Relaxed structures from a DFT study of the recoil ejection of TiO from the surface of initially bare TiN(100), then modified (N replaced by 2 O: 2.8 per nm²)

They can include metastable forms, forms that only their symmetry keeps from distorting, and reference structures, such as a clean host or a free molecule. Many lattices were held, and may come from another functional. Learned potentials proposed many of the starting structures, and made any amorphous part.

A slab (30 N, 4 O and 32 Ti atoms), relaxed in r2SCAN with the first 32 atoms held:
66
Lattice="8.4487 0 0 0 8.4487 0 0 0 22.4" pbc="T T F"
N 0 0 2
Ti 2.112 0 2
N 4.224 0 2
Ti 6.337 0 2
Ti 0 2.112 2
N 2.112 2.112 2
Ti 4.224 2.112 2
N 6.337 2.112 2
N 0 4.224 2
Ti 2.112 4.224 2
N 4.224 4.224 2
Ti 6.337 4.224 2
Ti 0 6.337 2
N 2.112 6.337 2
Ti 4.224 6.337 2
N 6.337 6.337 2
Ti 0 0 4.112
N 2.112 0 4.112
Ti 4.224 0 4.112
N 6.337 0 4.112
N 0 2.112 4.112
Ti 2.112 2.112 4.112
N 4.224 2.112 4.112
Ti 6.337 2.112 4.112
Ti 0 4.224 4.112
N 2.112 4.224 4.112
Ti 4.224 4.224 4.112
N 6.337 4.224 4.112
N 0 6.337 4.112
Ti 2.112 6.337 4.112
N 4.224 6.337 4.112
Ti 6.337 6.337 4.112
Ti 0 6.337 6.207
Ti 4.224 6.337 6.207
Ti 0 2.112 6.338
N 2.112 2.112 6.281
Ti 4.224 2.112 6.338
N 6.337 2.112 6.281
N 0 4.226 6.266
N 4.224 4.226 6.266
Ti 2.112 4.293 6.268
Ti 6.337 4.293 6.268
N 2.112 6.337 6.254
N 6.337 6.337 6.254
N 0 8.447 6.266
Ti 2.112 8.381 6.268
N 4.224 8.447 6.266
Ti 6.337 8.381 6.268
Ti 0 0.106 8.296
Ti 4.225 0.106 8.296
Ti 2.112 2.112 8.303
Ti 6.337 2.112 8.303
Ti 0 4.118 8.296
Ti 4.225 4.118 8.296
N 2.112 4.232 8.39
N 6.337 4.232 8.39
O 0 6.337 8.358
O 4.225 6.337 8.358
N 2.112 8.441 8.39
N 6.337 8.441 8.39
N 0 2.112 8.509
N 4.224 2.112 8.509
Ti 2.113 6.337 8.866
Ti 6.338 6.337 8.867
O 2.115 6.337 10.509
O 6.34 6.337 10.509
